Relaxed structures: Cmcm Ta3N5(001) on R3m GeTe(11-20)

4 cells of Ta3N5(001) on 3 of GeTe(11-20), with [100] along [1-102]; the film is strained by +1.1% and −3.1% in the plane and +0.9% along its normal. The learned potential PET-MAD placed the film on the substrate, for up to three pairs of terminations. DFT then relaxed up to 6 Å on each side of the interface, with the rest of the substrate held and the rest of the film rigid, and the same atoms of each slab alone.

The strained slab of Cmcm Ta3N5(001) alone (100 N and 60 Ta atoms), relaxed in r2SCAN+rVV10:
160
Lattice="4.6005 6.0019 0 -8.358 6.0019 0 0 0 38.4" pbc="T T F"
N 1.001 3.412 6.803
N -4.328 4.912 6.803
N 3.302 6.413 6.803
N -2.027 7.913 6.803
Ta -0.593 2.247 7.105
Ta 1.707 5.247 7.105
Ta -3.622 6.748 7.105
Ta -1.321 9.749 7.105
N -2.047 3.309 7.532
N 0.253 6.31 7.532
N -5.076 7.81 7.532
N -2.775 10.811 7.532
Ta -3.281 4.135 8.707
Ta -0.98 7.136 8.706
Ta -6.309 8.637 8.707
Ta -4.009 11.638 8.706
N 0.236 1.629 8.771
N 2.536 4.63 8.771
N -2.793 6.13 8.771
N -0.493 9.131 8.771
N -2.19 3.358 10.225
N 0.11 6.359 10.225
N -5.219 7.859 10.225
N -2.919 10.86 10.225
N 0.977 3.424 10.614
N -4.352 4.924 10.614
N 3.277 6.425 10.614
N -2.052 7.925 10.614
Ta -0.669 2.291 10.841
Ta 1.631 5.292 10.841
Ta -3.698 6.792 10.841
Ta -1.397 9.793 10.841
Ta -2.931 3.875 12.036
Ta -0.63 6.876 12.036
Ta -5.959 8.376 12.036
Ta -3.659 11.377 12.036
N 0.737 1.255 12.192
N 3.038 4.256 12.192
N -2.291 5.757 12.192
N 0.009 8.758 12.192
N -1.424 2.801 12.657
N 0.876 5.802 12.657
N -4.453 7.302 12.657
N -2.152 10.303 12.657
Ta -0.167 1.932 14.017
N 1.565 2.99 14.018
N -3.764 4.49 14.018
Ta 2.134 4.933 14.017
N 3.865 5.991 14.018
Ta -3.196 6.434 14.017
N -1.464 7.491 14.018
Ta -0.895 9.435 14.017
N -1.426 2.798 15.376
N 0.875 5.799 15.376
N -4.455 7.3 15.376
N -2.154 10.301 15.376
N 0.737 1.255 15.842
N 3.037 4.256 15.842
N -2.292 5.756 15.842
N 0.008 8.757 15.842
Ta -2.932 3.872 15.997
Ta -0.631 6.873 15.997
Ta -5.961 8.374 15.997
Ta -3.66 11.375 15.997
Ta -0.687 2.309 17.222
Ta 1.613 5.31 17.222
Ta -3.716 6.811 17.222
Ta -1.416 9.812 17.222
N 0.968 3.426 17.378
N -4.361 4.927 17.378
N 3.268 6.427 17.378
N -2.061 7.928 17.378
N -2.199 3.374 17.84
N 0.102 6.375 17.84
N -5.228 7.875 17.84
N -2.927 10.876 17.84
N 0.146 1.683 19.2
Ta 1.872 2.741 19.2
Ta -3.457 4.241 19.2
N 2.446 4.684 19.2
Ta 4.173 5.742 19.2
N -2.883 6.185 19.2
Ta -1.157 7.242 19.2
N -0.583 9.186 19.2
N -2.191 3.384 20.561
N 0.11 6.385 20.561
N -5.219 7.885 20.561
N -2.919 10.886 20.561
N 0.967 3.425 21.023
N -4.362 4.926 21.023
N 3.267 6.426 21.023
N -2.062 7.927 21.023
Ta -0.689 2.306 21.178
Ta 1.611 5.307 21.178
Ta -3.718 6.808 21.178
Ta -1.418 9.809 21.178
Ta -2.931 3.875 22.402
Ta -0.63 6.876 22.402
Ta -5.959 8.376 22.402
Ta -3.659 11.377 22.402
N 0.737 1.255 22.558
N 3.038 4.256 22.558
N -2.291 5.757 22.558
N 0.009 8.758 22.558
N -1.424 2.801 23.024
N 0.876 5.802 23.024
N -4.453 7.302 23.024
N -2.152 10.303 23.024
Ta -0.167 1.932 24.383
N 1.565 2.99 24.384
N -3.764 4.49 24.384
Ta 2.134 4.933 24.383
N 3.865 5.991 24.384
Ta -3.196 6.434 24.383
N -1.464 7.491 24.384
Ta -0.895 9.435 24.383
N -1.426 2.798 25.742
N 0.875 5.799 25.742
N -4.455 7.3 25.742
N -2.154 10.301 25.742
N 0.737 1.255 26.208
N 3.037 4.256 26.208
N -2.292 5.756 26.208
N 0.008 8.757 26.208
Ta -2.932 3.872 26.363
Ta -0.631 6.873 26.363
Ta -5.961 8.374 26.363
Ta -3.66 11.375 26.363
Ta -0.675 2.292 27.563
Ta 1.625 5.293 27.563
Ta -3.704 6.794 27.563
Ta -1.404 9.795 27.563
N 0.985 3.415 27.78
N -4.344 4.915 27.78
N 3.285 6.416 27.78
N -2.044 7.916 27.78
N -2.195 3.345 28.177
N 0.105 6.346 28.177
N -5.224 7.846 28.177
N -2.924 10.848 28.177
N 0.232 1.627 29.6
N 2.533 4.628 29.6
N -2.796 6.129 29.6
N -0.496 9.13 29.6
Ta 2.024 2.653 29.707
Ta -3.305 4.153 29.707
Ta 4.324 5.653 29.707
Ta -1.005 7.154 29.707
N -2.013 3.31 30.826
N 0.287 6.311 30.826
N -5.042 7.812 30.826
N -2.741 10.813 30.826
Ta -0.592 2.247 31.281
Ta 1.709 5.248 31.281
Ta -3.621 6.748 31.281
Ta -1.32 9.749 31.281
N 1.034 3.383 31.59
N -4.295 4.883 31.59
N 3.334 6.384 31.59
N -1.995 7.884 31.59
